Relaxed structures from a DFT study of the etch step HF(g) → F (on 1 In) + H (on 1 O) (HF splitting its H-F bond, starting over In and O) on amorphous InGaZnO4 with 6.9 OH per nm²

They can include metastable forms and reference structures, such as a clean host or a free molecule. Learned potentials proposed many of the starting structures, and made any amorphous part.

A slab (FGa12H15In12O55Zn12), relaxed in r2SCAN+rVV10 with the first 49 atoms held:
107
Lattice="10.829 0 0 0.3179 10.7511 0 0 0 27.5" pbc="T T F"
H 6.159 1.301 6.038
H 9.985 6.903 6
O 6.706 1.677 6.732
H 1.831 8.44 6.737
O 10.09 6.826 6.95
O 8.868 9.608 7.05
H 6.772 5.285 7.134
O 2.513 8.651 7.381
H 3.297 10.146 7.561
Zn 3.717 7.121 7.902
Zn 6.086 3.032 8.03
O 6.423 4.947 7.963
O 2.601 5.678 8.016
In 7.698 0.346 8.124
Zn 0.766 6.134 8.088
Ga 9.493 8.29 8.071
O 3.888 10.652 8.162
O 5.386 7.717 8.442
O 4.489 2.702 9.114
O 0.259 7.92 9.051
O 1.716 3.176 9.243
Zn 1.709 9.127 9.236
Ga 4.83 9.322 9.173
O 7.258 2.042 9.269
In 2.622 1.39 9.402
H 9.552 5.044 9.396
O 10.501 5.272 9.447
O 6.345 10.305 9.376
O 8.415 7.617 9.45
In 3.377 4.463 9.578
In 6.727 6.307 9.645
O 9.246 10.389 9.787
O 0.994 0.127 9.881
O 3.435 8.629 10.243
In 5.629 1.426 10.6
O 8.09 4.944 10.619
O 4.987 5.459 10.582
Ga 10.218 0.599 10.681
O 9.913 2.411 10.734
Zn 8.079 2.971 10.749
In 10.23 7.105 10.838
In 7.68 9.351 10.783
In 0.573 3.853 10.89
O 3.678 0.929 11.12
O 2.184 5.177 11.183
Zn 4.381 7.154 11.381
O 6.287 7.765 11.385
O 6.467 2.804 11.964
Zn 2.419 8.977 11.968
O 0.564 8.509 11.873
O 6.579 0.074 11.969
O 1.533 2.355 12.117
O 10.408 5.538 12.213
Zn 5.681 4.58 12.275
Ga 8.689 4.976 12.432
O 8.77 8.321 12.431
O 9.968 0.356 12.531
Ga 2.877 1.191 12.858
O 3.281 7.323 12.893
Ga 7.126 7.541 13.089
Ga 10.281 9.342 13.073
O 8.922 3.291 13.192
O 7.194 5.708 13.213
In 2.289 5.44 13.274
O 3.025 10.117 13.331
In 10.765 2.198 13.472
In 6.489 1.234 13.604
O 4.257 4.633 13.633
O 4.413 1.674 13.886
O 5.973 8.469 14.165
Zn 4.072 8.61 14.153
O 1.612 1.349 14.473
O 0.965 4.049 14.52
Ga 4.742 3.279 14.732
O 10.798 9.612 14.822
O 1.347 6.561 14.869
O 6.577 2.933 14.986
Ga 8.348 3.374 14.968
O 7.355 0.009 15.072
Zn 1.874 10.306 15.218
H 1.872 7.262 15.314
O 8.351 7.902 15.405
O 9.617 2.082 15.486
O 9.121 4.906 15.532
Ga 6.98 9.134 15.565
Zn 9.162 0.233 15.7
O 2.897 8.689 15.737
Ga 0.21 5.329 15.776
In 1.651 2.594 16.11
Zn 10.264 8.389 16.227
O 3.714 3.232 16.293
Ga 8.444 6.363 16.46
H 3.389 8.763 16.563
H 9.787 2.313 16.911
H 3.832 3.974 16.898
O 10.258 6.654 16.933
O 1.514 0.702 17.007
O 5.964 8.984 17.061
O 1.005 4.274 17.197
O 9.96 10.008 17.31
O 6.978 6.038 17.422
H 0.77 0.546 17.603
H 6.504 6.869 17.569
H 5.983 9.76 17.627
F 9.927 2.442 17.89
H 0.36 4.049 17.883
H 9.403 10.008 18.091

A slab (FGa12H15In12O55Zn12), relaxed in r2SCAN+rVV10 with the first 49 atoms held:
107
Lattice="10.829 0 0 0.3179 10.7511 0 0 0 27.5" pbc="T T F"
H 6.159 1.301 6.038
H 9.985 6.903 6
O 6.706 1.677 6.732
H 1.831 8.44 6.737
O 10.09 6.826 6.95
O 8.868 9.608 7.05
H 6.772 5.285 7.134
O 2.513 8.651 7.381
H 3.297 10.146 7.561
Zn 3.717 7.121 7.902
Zn 6.086 3.032 8.03
O 6.423 4.947 7.963
O 2.601 5.678 8.016
In 7.698 0.346 8.124
Zn 0.766 6.134 8.088
Ga 9.493 8.29 8.071
O 3.888 10.652 8.162
O 5.386 7.717 8.442
O 4.489 2.702 9.114
O 0.259 7.92 9.051
O 1.716 3.176 9.243
Zn 1.709 9.127 9.236
Ga 4.83 9.322 9.173
O 7.258 2.042 9.269
In 2.622 1.39 9.402
H 9.552 5.044 9.396
O 10.501 5.272 9.447
O 6.345 10.305 9.376
O 8.415 7.617 9.45
In 3.377 4.463 9.578
In 6.727 6.307 9.645
O 9.246 10.389 9.787
O 0.994 0.127 9.881
O 3.435 8.629 10.243
In 5.629 1.426 10.6
O 8.09 4.944 10.619
O 4.987 5.459 10.582
Ga 10.218 0.599 10.681
O 9.913 2.411 10.734
Zn 8.079 2.971 10.749
In 10.23 7.105 10.838
In 7.68 9.351 10.783
In 0.573 3.853 10.89
O 3.678 0.929 11.12
O 2.184 5.177 11.183
Zn 4.381 7.154 11.381
O 6.287 7.765 11.385
O 6.467 2.804 11.964
Zn 2.419 8.977 11.968
O 0.567 8.505 11.875
O 6.583 0.075 11.965
O 1.534 2.367 12.124
O 10.402 5.549 12.217
Zn 5.675 4.571 12.291
Ga 8.678 4.99 12.424
O 8.771 8.322 12.427
O 9.96 0.35 12.517
Ga 2.885 1.191 12.862
O 3.29 7.318 12.899
Ga 7.129 7.544 13.092
Ga 10.276 9.344 13.066
O 8.923 3.346 13.228
O 7.194 5.715 13.232
In 2.304 5.429 13.286
O 3.032 10.11 13.326
In 10.753 2.178 13.456
In 6.51 1.221 13.608
O 4.256 4.595 13.651
O 4.435 1.64 13.875
Zn 4.092 8.613 14.145
O 5.992 8.492 14.168
O 1.644 1.349 14.462
O 0.912 4.07 14.547
Ga 4.72 3.23 14.757
O 10.819 9.606 14.805
O 6.577 2.898 15.004
Ga 8.374 3.296 15.006
O 1.465 6.522 14.95
O 7.743 10.745 15.056
Zn 1.89 10.296 15.186
O 9.721 2.048 15.396
H 1.969 7.261 15.359
O 8.358 7.839 15.369
Ga 7.033 9.133 15.555
O 2.933 8.702 15.741
Zn 9.216 0.275 15.755
Ga 0.279 5.328 15.843
O 9.065 4.715 15.917
In 1.508 2.549 16.116
Zn 10.274 8.382 16.168
O 3.622 3.168 16.269
Ga 8.439 6.372 16.522
H 3.414 8.784 16.572
H 3.739 3.886 16.902
O 10.283 6.662 16.895
O 1.405 0.649 16.998
O 6.078 9.018 17.094
H 9.193 4.006 17.338
O 1.015 4.24 17.262
O 9.931 9.959 17.327
H 0.663 0.409 17.568
O 7.023 6.206 17.583
H 6.056 9.835 17.6
H 6.579 7.064 17.67
H 0.348 4.102 17.956
H 9.308 9.89 18.054
F 9.376 3.597 18.196

A slab (FGa12H15In12O55Zn12), relaxed in r2SCAN+rVV10 with the first 49 atoms held:
107
Lattice="10.829 0 0 0.3179 10.7511 0 0 0 27.5" pbc="T T F"
H 6.159 1.301 6.038
H 9.985 6.903 6
O 6.706 1.677 6.732
H 1.831 8.44 6.737
O 10.09 6.826 6.95
O 8.868 9.608 7.05
H 6.772 5.285 7.134
O 2.513 8.651 7.381
H 3.297 10.146 7.561
Zn 3.717 7.121 7.902
Zn 6.086 3.032 8.03
O 6.423 4.947 7.963
O 2.601 5.678 8.016
In 7.698 0.346 8.124
Zn 0.766 6.134 8.088
Ga 9.493 8.29 8.071
O 3.888 10.652 8.162
O 5.386 7.717 8.442
O 4.489 2.702 9.114
O 0.259 7.92 9.051
O 1.716 3.176 9.243
Zn 1.709 9.127 9.236
Ga 4.83 9.322 9.173
O 7.258 2.042 9.269
In 2.622 1.39 9.402
H 9.552 5.044 9.396
O 10.501 5.272 9.447
O 6.345 10.305 9.376
O 8.415 7.617 9.45
In 3.377 4.463 9.578
In 6.727 6.307 9.645
O 9.246 10.389 9.787
O 0.994 0.127 9.881
O 3.435 8.629 10.243
In 5.629 1.426 10.6
O 8.09 4.944 10.619
O 4.987 5.459 10.582
Ga 10.218 0.599 10.681
O 9.913 2.411 10.734
Zn 8.079 2.971 10.749
In 10.23 7.105 10.838
In 7.68 9.351 10.783
In 0.573 3.853 10.89
O 3.678 0.929 11.12
O 2.184 5.177 11.183
Zn 4.381 7.154 11.381
O 6.287 7.765 11.385
O 6.467 2.804 11.964
Zn 2.419 8.977 11.968
O 0.558 8.51 11.879
O 6.58 0.073 11.965
O 1.535 2.366 12.124
O 10.406 5.551 12.215
Zn 5.677 4.569 12.29
Ga 8.682 4.994 12.421
O 9.96 0.346 12.52
O 8.759 8.316 12.466
Ga 2.887 1.187 12.865
O 3.295 7.32 12.897
Ga 7.1 7.54 13.073
Ga 10.275 9.343 13.086
O 8.928 3.348 13.22
O 7.202 5.716 13.236
In 2.312 5.431 13.285
O 3.045 10.107 13.32
In 10.755 2.175 13.456
In 6.518 1.222 13.612
O 4.267 4.604 13.653
O 4.441 1.647 13.876
O 5.999 8.441 14.195
Zn 4.092 8.613 14.16
O 1.636 1.332 14.457
O 0.935 4.07 14.545
Ga 4.729 3.236 14.756
O 10.796 9.589 14.833
O 1.458 6.537 14.928
O 6.59 2.912 15.009
Ga 8.386 3.326 14.999
O 7.751 10.724 15.032
Zn 1.889 10.286 15.204
O 9.718 2.065 15.399
H 1.958 7.27 15.354
Ga 6.923 9.181 15.623
Zn 9.204 0.282 15.743
O 2.928 8.697 15.747
Ga 0.29 5.346 15.829
O 8.266 7.921 15.75
O 9.107 4.765 15.877
In 1.517 2.546 16.106
O 3.63 3.18 16.27
Zn 10.243 8.434 16.277
H 3.494 8.847 16.519
Ga 8.494 6.367 16.705
H 3.698 3.943 16.856
O 10.346 6.677 16.939
O 5.636 9.426 16.872
O 1.42 0.66 17.006
O 1.027 4.245 17.247
H 9.216 4.041 17.261
H 5.662 10.301 17.267
O 9.997 10.067 17.372
H 0.651 0.418 17.541
O 7.208 6.009 17.883
H 0.406 4.148 17.983
H 9.374 10.023 18.102
F 9.273 3.689 18.168
H 7.447 5.25 18.426

A slab (FGa12H15In12O55Zn12), relaxed in r2SCAN+rVV10 with the first 49 atoms held:
107
Lattice="10.829 0 0 0.3179 10.7511 0 0 0 27.5" pbc="T T F"
H 6.159 1.301 6.038
H 9.985 6.903 6
O 6.706 1.677 6.732
H 1.831 8.44 6.737
O 10.09 6.826 6.95
O 8.868 9.608 7.05
H 6.772 5.285 7.134
O 2.513 8.651 7.381
H 3.297 10.146 7.561
Zn 3.717 7.121 7.902
Zn 6.086 3.032 8.03
O 6.423 4.947 7.963
O 2.601 5.678 8.016
In 7.698 0.346 8.124
Zn 0.766 6.134 8.088
Ga 9.493 8.29 8.071
O 3.888 10.652 8.162
O 5.386 7.717 8.442
O 4.489 2.702 9.114
O 0.259 7.92 9.051
O 1.716 3.176 9.243
Zn 1.709 9.127 9.236
Ga 4.83 9.322 9.173
O 7.258 2.042 9.269
In 2.622 1.39 9.402
H 9.552 5.044 9.396
O 10.501 5.272 9.447
O 6.345 10.305 9.376
O 8.415 7.617 9.45
In 3.377 4.463 9.578
In 6.727 6.307 9.645
O 9.246 10.389 9.787
O 0.994 0.127 9.881
O 3.435 8.629 10.243
In 5.629 1.426 10.6
O 8.09 4.944 10.619
O 4.987 5.459 10.582
Ga 10.218 0.599 10.681
O 9.913 2.411 10.734
Zn 8.079 2.971 10.749
In 10.23 7.105 10.838
In 7.68 9.351 10.783
In 0.573 3.853 10.89
O 3.678 0.929 11.12
O 2.184 5.177 11.183
Zn 4.381 7.154 11.381
O 6.287 7.765 11.385
O 6.467 2.804 11.964
Zn 2.419 8.977 11.968
O 0.561 8.525 11.854
O 6.57 0.069 11.975
O 1.537 2.359 12.134
O 10.421 5.538 12.206
Zn 5.673 4.571 12.272
Ga 8.699 4.987 12.415
O 8.771 8.318 12.438
O 9.967 0.365 12.533
Ga 2.858 1.191 12.864
O 3.27 7.323 12.879
Ga 7.127 7.53 13.083
Ga 10.294 9.35 13.073
O 8.932 3.318 13.195
O 7.206 5.696 13.224
In 2.259 5.438 13.265
O 3.011 10.124 13.347
In 10.769 2.218 13.493
In 6.449 1.206 13.623
O 4.236 4.644 13.617
O 4.38 1.674 13.893
O 5.966 8.418 14.175
Zn 4.067 8.584 14.152
O 1.538 1.364 14.543
O 0.954 4.025 14.553
Ga 4.709 3.291 14.721
O 1.236 6.623 14.749
O 10.799 9.612 14.824
O 6.541 2.936 14.949
Ga 8.273 3.453 14.929
O 7.595 10.712 15.098
H 1.825 7.264 15.21
Zn 1.934 10.307 15.244
O 9.421 2.006 15.418
O 8.359 7.879 15.472
O 9.153 4.863 15.616
Ga 6.947 9.067 15.602
Zn 9.085 0.118 15.707
O 2.866 8.604 15.707
Ga 0.285 5.331 15.792
In 1.737 2.575 16.238
Zn 10.319 8.352 16.213
H 9.938 2.247 16.294
O 3.792 3.268 16.328
Ga 8.495 6.342 16.53
H 3.346 8.661 16.542
H 3.73 4.128 16.765
O 2.028 0.593 17.009
O 10.313 6.633 16.964
O 1.494 4.595 17.096
O 5.917 8.91 17.085
F 10.754 2.458 17.343
O 9.997 9.971 17.308
O 7.047 6.015 17.515
H 6.55 6.834 17.649
H 5.795 9.734 17.565
H 1.378 0.425 17.702
H 1.092 4.623 17.971
H 9.464 9.946 18.106

A slab (FGa12H15In12O55Zn12), relaxed in r2SCAN+rVV10 with the first 49 atoms held:
107
Lattice="10.829 0 0 0.3179 10.7511 0 0 0 27.5" pbc="T T F"
H 6.159 1.301 6.038
H 9.985 6.903 6
O 6.706 1.677 6.732
H 1.831 8.44 6.737
O 10.09 6.826 6.95
O 8.868 9.608 7.05
H 6.772 5.285 7.134
O 2.513 8.651 7.381
H 3.297 10.146 7.561
Zn 3.717 7.121 7.902
Zn 6.086 3.032 8.03
O 6.423 4.947 7.963
O 2.601 5.678 8.016
In 7.698 0.346 8.124
Zn 0.766 6.134 8.088
Ga 9.493 8.29 8.071
O 3.888 10.652 8.162
O 5.386 7.717 8.442
O 4.489 2.702 9.114
O 0.259 7.92 9.051
O 1.716 3.176 9.243
Zn 1.709 9.127 9.236
Ga 4.83 9.322 9.173
O 7.258 2.042 9.269
In 2.622 1.39 9.402
H 9.552 5.044 9.396
O 10.501 5.272 9.447
O 6.345 10.305 9.376
O 8.415 7.617 9.45
In 3.377 4.463 9.578
In 6.727 6.307 9.645
O 9.246 10.389 9.787
O 0.994 0.127 9.881
O 3.435 8.629 10.243
In 5.629 1.426 10.6
O 8.09 4.944 10.619
O 4.987 5.459 10.582
Ga 10.218 0.599 10.681
O 9.913 2.411 10.734
Zn 8.079 2.971 10.749
In 10.23 7.105 10.838
In 7.68 9.351 10.783
In 0.573 3.853 10.89
O 3.678 0.929 11.12
O 2.184 5.177 11.183
Zn 4.381 7.154 11.381
O 6.287 7.765 11.385
O 6.467 2.804 11.964
Zn 2.419 8.977 11.968
O 0.566 8.524 11.842
O 6.549 0.057 11.973
O 1.482 2.379 12.158
O 10.412 5.537 12.2
Zn 5.667 4.558 12.299
Ga 8.684 5 12.428
O 8.771 8.304 12.434
O 9.913 0.331 12.502
Ga 2.849 1.202 12.856
O 3.335 7.356 12.906
Ga 7.121 7.524 13.08
Ga 10.281 9.325 13.058
O 7.189 5.702 13.23
O 8.965 3.422 13.338
In 2.311 5.49 13.28
O 3.021 10.127 13.318
In 10.681 2.103 13.462
In 6.433 1.153 13.645
O 4.25 4.601 13.64
O 4.374 1.638 13.895
Zn 4.154 8.684 14.121
O 6.041 8.461 14.213
O 1.574 1.355 14.46
O 1.179 4.235 14.747
O 1.339 6.856 14.724
Ga 4.648 3.239 14.781
O 10.823 9.609 14.784
O 6.508 2.843 14.987
O 7.754 10.672 15.05
Ga 8.291 3.22 15.058
H 2.007 7.492 15.069
Zn 1.885 10.318 15.215
O 9.649 1.993 15.392
O 8.395 7.694 15.466
Ga 7.113 9.042 15.61
O 2.996 8.777 15.702
Zn 9.221 0.201 15.793
Zn 10.354 8.249 16.046
In 1.569 2.578 16.115
Ga 0.957 5.553 16.083
O 3.615 3.254 16.327
O 8.677 4.489 16.348
H 3.422 4.188 16.649
H 3.394 8.699 16.574
H 9.505 4.172 16.777
Ga 8.567 6.344 16.758
O 10.429 6.533 16.876
O 1.454 0.682 17.003
O 2.561 5.541 17.015
F 0.334 3.854 17.245
O 6.238 9.014 17.198
O 9.944 9.792 17.284
H 0.767 0.467 17.643
H 6.107 9.889 17.573
H 2.45 5.652 17.963
H 6.951 7.353 18.043
H 9.317 9.658 18
O 7.448 6.523 18.12

A slab (FGa12H15In12O55Zn12), relaxed in r2SCAN+rVV10 with the first 49 atoms held:
107
Lattice="10.829 0 0 0.3179 10.7511 0 0 0 27.5" pbc="T T F"
H 6.159 1.301 6.038
H 9.985 6.903 6
O 6.706 1.677 6.732
H 1.831 8.44 6.737
O 10.09 6.826 6.95
O 8.868 9.608 7.05
H 6.772 5.285 7.134
O 2.513 8.651 7.381
H 3.297 10.146 7.561
Zn 3.717 7.121 7.902
Zn 6.086 3.032 8.03
O 6.423 4.947 7.963
O 2.601 5.678 8.016
In 7.698 0.346 8.124
Zn 0.766 6.134 8.088
Ga 9.493 8.29 8.071
O 3.888 10.652 8.162
O 5.386 7.717 8.442
O 4.489 2.702 9.114
O 0.259 7.92 9.051
O 1.716 3.176 9.243
Zn 1.709 9.127 9.236
Ga 4.83 9.322 9.173
O 7.258 2.042 9.269
In 2.622 1.39 9.402
H 9.552 5.044 9.396
O 10.501 5.272 9.447
O 6.345 10.305 9.376
O 8.415 7.617 9.45
In 3.377 4.463 9.578
In 6.727 6.307 9.645
O 9.246 10.389 9.787
O 0.994 0.127 9.881
O 3.435 8.629 10.243
In 5.629 1.426 10.6
O 8.09 4.944 10.619
O 4.987 5.459 10.582
Ga 10.218 0.599 10.681
O 9.913 2.411 10.734
Zn 8.079 2.971 10.749
In 10.23 7.105 10.838
In 7.68 9.351 10.783
In 0.573 3.853 10.89
O 3.678 0.929 11.12
O 2.184 5.177 11.183
Zn 4.381 7.154 11.381
O 6.287 7.765 11.385
O 6.467 2.804 11.964
Zn 2.419 8.977 11.968
O 0.567 8.525 11.84
O 6.55 0.057 11.975
O 1.483 2.381 12.157
O 10.412 5.537 12.2
Zn 5.669 4.558 12.299
Ga 8.685 4.997 12.429
O 8.775 8.305 12.431
O 9.915 0.334 12.503
Ga 2.85 1.205 12.854
O 3.332 7.353 12.91
Ga 7.127 7.523 13.078
Ga 10.284 9.328 13.057
O 7.193 5.702 13.232
O 8.966 3.42 13.339
In 2.309 5.483 13.282
O 3.022 10.126 13.317
In 10.686 2.109 13.465
In 6.434 1.155 13.645
O 4.256 4.607 13.642
O 4.374 1.641 13.894
Zn 4.156 8.684 14.115
O 6.041 8.465 14.197
O 1.577 1.35 14.455
O 1.177 4.235 14.735
O 1.324 6.871 14.721
Ga 4.651 3.242 14.781
O 10.834 9.61 14.783
O 6.51 2.843 14.986
H 2.002 7.493 15.049
Ga 8.293 3.215 15.06
O 7.755 10.678 15.06
Zn 1.898 10.305 15.205
O 9.655 1.995 15.397
O 8.388 7.71 15.462
Ga 7.097 9.05 15.602
O 3.055 8.79 15.749
Zn 9.229 0.201 15.795
Zn 10.356 8.246 16.038
In 1.591 2.571 16.108
Ga 0.968 5.548 16.093
O 3.623 3.26 16.328
O 8.675 4.486 16.35
H 3.436 4.201 16.644
H 3.572 8.924 16.552
Ga 8.559 6.347 16.742
H 9.507 4.18 16.773
O 10.417 6.528 16.854
O 1.483 0.673 16.99
O 2.578 5.518 17.008
H 3.024 6.367 17.068
O 6.104 9.015 17.125
F 0.386 3.885 17.223
O 9.96 9.789 17.278
H 6.111 9.851 17.599
H 0.819 0.453 17.652
H 6.889 7.342 17.975
H 9.375 9.668 18.029
O 7.397 6.521 18.069
